Relaxed crystal structures

Ca48HfGe7O64 (Fm-3m), relaxed in r2SCAN:
{"group": "Fm-3m", "cell": {"a": 18.831}, "sites": [["Ca", "48h", 0, 0.1263, 0.1263], ["Ca", "48i", 0.5, 0.125, 0.125], ["Ca", "96k", 0.1251, 0.1251, 0.2501], ["Hf", "4a", 0, 0, 0], ["Ge", "4b", 0.5, 0.5, 0.5], ["Ge", "24d", 0, 0.25, 0.25], ["O", "24e", 0.1117, 0, 0], ["O", "24e", 0.3955, 0, 0], ["O", "32f", 0.1251, 0.1251, 0.1251], ["O", "32f", 0.375, 0.375, 0.375], ["O", "48g", 0.1047, 0.25, 0.25], ["O", "96j", 0, 0.1458, 0.2502]]}

Ca48GaGe7O64 (Fm-3m), relaxed in r2SCAN:
{"group": "Fm-3m", "cell": {"a": 18.807}, "sites": [["Ca", "48h", 0, 0.1243, 0.1243], ["Ca", "48i", 0.5, 0.1251, 0.1251], ["Ca", "96k", 0.1249, 0.1249, 0.2498], ["Ga", "4a", 0, 0, 0], ["Ge", "4b", 0.5, 0.5, 0.5], ["Ge", "24d", 0, 0.25, 0.25], ["O", "24e", 0.1099, 0, 0], ["O", "24e", 0.3956, 0, 0], ["O", "32f", 0.1253, 0.1253, 0.1253], ["O", "32f", 0.3751, 0.3751, 0.3751], ["O", "48g", 0.1047, 0.25, 0.25], ["O", "96j", 0, 0.1458, 0.2502]]}

Ca48SnGe7O64 (Fm-3m), relaxed in r2SCAN:
{"group": "Fm-3m", "cell": {"a": 18.829}, "sites": [["Ca", "48h", 0, 0.1262, 0.1262], ["Ca", "48i", 0.5, 0.125, 0.125], ["Ca", "96k", 0.1251, 0.1251, 0.2501], ["Sn", "4a", 0, 0, 0], ["Ge", "4b", 0.5, 0.5, 0.5], ["Ge", "24d", 0, 0.25, 0.25], ["O", "24e", 0.1119, 0, 0], ["O", "24e", 0.3955, 0, 0], ["O", "32f", 0.1252, 0.1252, 0.1252], ["O", "32f", 0.375, 0.375, 0.375], ["O", "48g", 0.1047, 0.25, 0.25], ["O", "96j", 0, 0.1458, 0.2502]]}

Ca48Ge7MoO64 (Fm-3m), relaxed in r2SCAN:
{"group": "Fm-3m", "cell": {"a": 18.815}, "sites": [["Ca", "48h", 0, 0.125, 0.125], ["Ca", "48i", 0.5, 0.1257, 0.1257], ["Ca", "96k", 0.125, 0.125, 0.25], ["Ge", "4a", 0, 0, 0], ["Ge", "24d", 0, 0.25, 0.25], ["Mo", "4b", 0.5, 0.5, 0.5], ["O", "24e", 0.1045, 0, 0], ["O", "24e", 0.3895, 0, 0], ["O", "32f", 0.125, 0.125, 0.125], ["O", "32f", 0.375, 0.375, 0.375], ["O", "48g", 0.1047, 0.25, 0.25], ["O", "96j", 0, 0.1457, 0.2499]]}

Ca48TiGe7O64 (Fm-3m), relaxed in r2SCAN:
{"group": "Fm-3m", "cell": {"a": 18.803}, "sites": [["Ca", "48h", 0, 0.1252, 0.1252], ["Ca", "48i", 0.5, 0.125, 0.125], ["Ca", "96k", 0.125, 0.125, 0.25], ["Ti", "4a", 0, 0, 0], ["Ge", "4b", 0.5, 0.5, 0.5], ["Ge", "24d", 0, 0.25, 0.25], ["O", "24e", 0.1069, 0, 0], ["O", "24e", 0.3954, 0, 0], ["O", "32f", 0.1249, 0.1249, 0.1249], ["O", "32f", 0.375, 0.375, 0.375], ["O", "48g", 0.1047, 0.25, 0.25], ["O", "96j", 0, 0.1455, 0.25]]}

Ca48AlGe7O64 (Fm-3m), relaxed in r2SCAN:
{"group": "Fm-3m", "cell": {"a": 18.796}, "sites": [["Ca", "48h", 0, 0.1241, 0.1241], ["Ca", "48i", 0.5, 0.1251, 0.1251], ["Ca", "96k", 0.1249, 0.1249, 0.2498], ["Al", "4a", 0, 0, 0], ["Ge", "4b", 0.5, 0.5, 0.5], ["Ge", "24d", 0, 0.25, 0.25], ["O", "24e", 0.106, 0, 0], ["O", "24e", 0.3955, 0, 0], ["O", "32f", 0.1251, 0.1251, 0.1251], ["O", "32f", 0.3751, 0.3751, 0.3751], ["O", "48g", 0.1047, 0.25, 0.25], ["O", "96j", 0, 0.1456, 0.2501]]}

Ca48MnGe7O64 (Fm-3m), relaxed in r2SCAN:
{"group": "Fm-3m", "cell": {"a": 18.792}, "sites": [["Ca", "48h", 0, 0.1247, 0.1247], ["Ca", "48i", 0.5, 0.125, 0.125], ["Ca", "96k", 0.125, 0.125, 0.25], ["Mn", "4a", 0, 0, 0], ["Ge", "4b", 0.5, 0.5, 0.5], ["Ge", "24d", 0, 0.25, 0.25], ["O", "24e", 0.1048, 0, 0], ["O", "24e", 0.3954, 0, 0], ["O", "32f", 0.1249, 0.1249, 0.1249], ["O", "32f", 0.375, 0.375, 0.375], ["O", "48g", 0.1046, 0.25, 0.25], ["O", "96j", 0, 0.1454, 0.2499]]}

Ca48Ge7SiO64 (Fm-3m), relaxed in r2SCAN:
{"group": "Fm-3m", "cell": {"a": 18.78}, "sites": [["Ca", "48h", 0, 0.125, 0.125], ["Ca", "48i", 0.5, 0.1242, 0.1242], ["Ca", "96k", 0.1249, 0.1249, 0.2501], ["Ge", "4a", 0, 0, 0], ["Ge", "24d", 0, 0.25, 0.25], ["Si", "4b", 0.5, 0.5, 0.5], ["O", "24e", 0.1047, 0, 0], ["O", "24e", 0.4005, 0, 0], ["O", "32f", 0.125, 0.125, 0.125], ["O", "32f", 0.3751, 0.3751, 0.3751], ["O", "48g", 0.1046, 0.25, 0.25], ["O", "96j", 0, 0.1452, 0.2502]]}

Ca48Ge7BO64 (Fm-3m), relaxed in r2SCAN:
{"group": "Fm-3m", "cell": {"a": 18.771}, "sites": [["Ca", "48h", 0, 0.125, 0.125], ["Ca", "48i", 0.5, 0.1237, 0.1237], ["Ca", "96k", 0.1249, 0.1249, 0.2501], ["Ge", "4a", 0, 0, 0], ["Ge", "24d", 0, 0.25, 0.25], ["B", "4b", 0.5, 0.5, 0.5], ["O", "24e", 0.1047, 0, 0], ["O", "24e", 0.4026, 0, 0], ["O", "32f", 0.125, 0.125, 0.125], ["O", "32f", 0.3752, 0.3752, 0.3752], ["O", "48g", 0.1046, 0.25, 0.25], ["O", "96j", 0, 0.1452, 0.2502]]}
